Relaxed structures: PdNi2Sn4

Films of PdNi2Sn4 with (001) faces were cut to different thicknesses. Each has the bulk's composition, and bare surfaces. Indices refer to the conventional cell of the ordered crystal (C2/m). The in-plane lattice was held at the bulk's, and all atoms relaxed.

PdNi2Sn4 (C2/m), relaxed in PBEsol:
{"group": "C2/m", "cell": {"a": 12.406, "b": 4.104, "c": 5.243, "beta": 104.95}, "sites": [["Ni", "4i", 0.2183, 0, 0.3371], ["Pd", "2a", 0, 0, 0], ["Sn", "4i", 0.0778, 0.5, 0.3318], ["Sn", "4i", 0.1777, 0, 0.8126]]}

PdNi2Sn4 (C2/m), relaxed in r2SCAN+rVV10:
{"group": "C2/m", "cell": {"a": 12.431, "b": 4.106, "c": 5.243, "beta": 104.81}, "sites": [["Ni", "4i", 0.2181, 0, 0.3369], ["Pd", "2a", 0, 0, 0], ["Sn", "4i", 0.0782, 0.5, 0.3335], ["Sn", "4i", 0.1784, 0, 0.8135]]}

The (001) surface of PdNi2Sn4 (C2/m), 5.1 Å film, relaxed in r2SCAN:
7
Lattice="4.1249 0 0 -2.0624 6.2431 0 0 0 16.415" pbc="T T F"
Sn 0 4.205 6.567
Ni 2.062 2.653 6.833
Sn 0 1.118 7.07
Pd 2.062 4.882 8.207
Sn 2.062 2.404 9.345
Ni 0 0.869 9.582
Sn 0 5.56 9.848

The (001) surface of PdNi2Sn4 (C2/m), 5.1 Å film, relaxed in PBEsol:
7
Lattice="4.1036 0 0 -2.0518 6.2029 0 0 0 16.415" pbc="T T F"
Sn 0 4.184 6.581
Ni 2.052 2.63 6.836
Sn 0 1.097 7.061
Pd 2.052 4.851 8.207
Sn 2.052 2.402 9.354
Ni 0 0.869 9.579
Sn 0 5.518 9.834

The (001) surface of PdNi2Sn4 (C2/m), 5.1 Å film, relaxed in r2SCAN+rVV10:
7
Lattice="4.1061 0 0 -2.053 6.2158 0 0 0 16.415" pbc="T T F"
Sn 0 4.197 6.566
Ni 2.053 2.64 6.832
Sn 0 1.11 7.07
Pd 2.053 4.861 8.207
Sn 2.053 2.396 9.345
Ni 0 0.866 9.583
Sn 0 5.525 9.849

The (001) surface of PdNi2Sn4 (C2/m), 10.1 Å film, relaxed in r2SCAN:
14
Lattice="4.1249 0 0 -2.0624 6.2431 0 0 0 21.4803" pbc="T T F"
Sn 0 4.182 6.505
Ni 2.062 2.618 6.759
Sn 0 1.091 7.152
Pd 2.062 4.881 8.159
Sn 2.062 2.378 9.214
Sn 0 5.402 9.839
Ni 0 0.874 9.899
Ni 2.062 1.287 11.582
Sn 0 3.002 11.642
Sn 2.062 6.026 12.267
Pd 2.062 3.523 13.321
Sn 2.062 1.069 14.328
Ni 2.062 5.786 14.721
Sn 0 4.222 14.976

The (001) surface of PdNi2Sn4 (C2/m), 10.1 Å film, relaxed in PBEsol:
14
Lattice="4.1036 0 0 -2.0518 6.2029 0 0 0 21.4803" pbc="T T F"
Sn 0 4.186 6.534
Ni 2.052 2.618 6.767
Sn 0 1.095 7.16
Pd 2.052 4.866 8.178
Sn 2.052 2.388 9.228
Sn 0 5.371 9.84
Ni 0 0.881 9.901
Ni 2.052 1.266 11.579
Sn 0 2.979 11.641
Sn 2.052 5.962 12.252
Pd 2.052 3.484 13.303
Sn 2.052 1.052 14.32
Ni 2.052 5.731 14.713
Sn 0 4.164 14.947

The (001) surface of PdNi2Sn4 (C2/m), 10.1 Å film, relaxed in r2SCAN+rVV10:
14
Lattice="4.1061 0 0 -2.053 6.2158 0 0 0 21.4803" pbc="T T F"
Sn 0 4.186 6.515
Ni 2.053 2.616 6.764
Sn 0 1.092 7.158
Pd 2.053 4.866 8.174
Sn 2.053 2.374 9.218
Sn 0 5.378 9.848
Ni 0 0.874 9.9
Ni 2.053 1.277 11.58
Sn 0 2.989 11.633
Sn 2.053 5.993 12.262
Pd 2.053 3.501 13.306
Sn 2.053 1.06 14.322
Ni 2.053 5.751 14.716
Sn 0 4.181 14.965

The (001) surface of PdNi2Sn4 (C2/m), 15.2 Å film, relaxed in r2SCAN:
21
Lattice="4.1249 0 0 -2.0624 6.2431 0 0 0 26.5457" pbc="T T F"
Sn 0 4.176 6.488
Ni 2.062 2.617 6.739
Sn 0 1.085 7.133
Pd 2.062 4.882 8.155
Sn 2.062 2.365 9.191
Sn 0 5.408 9.831
Ni 0 0.873 9.906
Ni 2.062 1.246 11.573
Sn 0 3.003 11.58
Sn 2.062 5.998 12.316
Pd 2.062 3.522 13.273
Sn 2.062 1.045 14.229
Sn 0 4.04 14.966
Ni 2.062 5.797 14.972
Ni 0 6.171 16.64
Sn 0 1.635 16.715
Sn 2.062 4.678 17.354
Pd 2.062 2.161 18.391
Sn 0 5.959 19.412
Ni 2.062 4.426 19.807
Sn 0 2.868 20.058

The (001) surface of PdNi2Sn4 (C2/m), 15.2 Å film, relaxed in PBEsol:
21
Lattice="4.1036 0 0 -2.0518 6.2029 0 0 0 26.5457" pbc="T T F"
Sn 0 4.188 6.533
Ni 2.052 2.625 6.759
Sn 0 1.095 7.152
Pd 2.052 4.875 8.186
Sn 2.052 2.386 9.217
Sn 0 5.386 9.844
Ni 0 0.889 9.917
Ni 2.052 1.245 11.581
Sn 0 2.995 11.599
Sn 2.052 5.955 12.313
Pd 2.052 3.499 13.273
Sn 2.052 1.043 14.232
Sn 0 4.003 14.947
Ni 2.052 5.753 14.965
Ni 0 6.109 16.628
Sn 0 1.612 16.701
Sn 2.052 4.612 17.329
Pd 2.052 2.123 18.36
Sn 0 5.903 19.393
Ni 2.052 4.373 19.787
Sn 0 2.81 20.013

The (001) surface of PdNi2Sn4 (C2/m), 15.2 Å film, relaxed in r2SCAN+rVV10:
21
Lattice="4.1061 0 0 -2.053 6.2158 0 0 0 26.5457" pbc="T T F"
Sn 0 4.182 6.509
Ni 2.053 2.615 6.753
Sn 0 1.086 7.15
Pd 2.053 4.867 8.18
Sn 2.053 2.364 9.204
Sn 0 5.385 9.849
Ni 0 0.875 9.914
Ni 2.053 1.244 11.58
Sn 0 2.994 11.586
Sn 2.053 5.972 12.318
Pd 2.053 3.506 13.273
Sn 2.053 1.04 14.228
Sn 0 4.019 14.959
Ni 2.053 5.768 14.966
Ni 0 6.138 16.631
Sn 0 1.627 16.696
Sn 2.053 4.649 17.341
Pd 2.053 2.146 18.366
Sn 0 5.927 19.396
Ni 2.053 4.397 19.792
Sn 0 2.83 20.036
